Relaxed surfaces of ZrAs (Fm-3m)

Miller indices refer to the conventional cell with roughly a = 5.5 Å. A slab's termination, or an adsorbate's site, needn't be the most stable one. Unless it was free, the lattice is the bulk crystal's, which may come from another functional.

A (100) slab (4 As and 4 Zr atoms), relaxed in r2SCAN:
8
Lattice="3.8601 0 0 0 3.8601 0 0 0 23.1886" pbc="T T F"
As 1.93 1.93 7.249
Zr 0 0 7.715
Zr 1.93 1.93 10.043
As 0 0 10.343
As 1.93 1.93 12.845
Zr 0 0 13.145
Zr 1.93 1.93 15.474
As 0 0 15.94

A (100) slab with H added as an adsorbate (16 As, 1 H and 16 Zr atoms), relaxed in r2SCAN with the first 16 atoms held:
33
Lattice="7.7203 0 0 0 7.7203 0 0 0 23.1886" pbc="T T F"
As 1.93 1.93 5.999
As 5.79 1.93 5.999
As 1.93 5.79 5.999
As 5.79 5.79 5.999
Zr 0 0 6.465
Zr 3.86 0 6.465
Zr 0 3.86 6.465
Zr 3.86 3.86 6.465
Zr 1.93 1.93 8.793
Zr 5.79 1.93 8.793
Zr 1.93 5.79 8.793
Zr 5.79 5.79 8.793
As 0 0 9.093
As 3.86 0 9.093
As 0 3.86 9.093
As 3.86 3.86 9.093
As 1.93 1.93 11.628
As 5.79 1.93 11.608
As 1.93 5.79 11.608
As 5.79 5.79 11.602
Zr 0.021 0.021 11.851
Zr 3.839 0.021 11.851
Zr 0.021 3.839 11.851
Zr 3.839 3.839 11.851
Zr 5.79 1.93 14.237
Zr 1.93 5.79 14.237
Zr 5.79 5.79 14.212
Zr 1.93 1.93 14.418
As 3.876 3.876 14.639
As 7.704 3.876 14.639
As 3.876 7.704 14.639
As 7.704 7.704 14.639
H 1.93 1.93 16.286
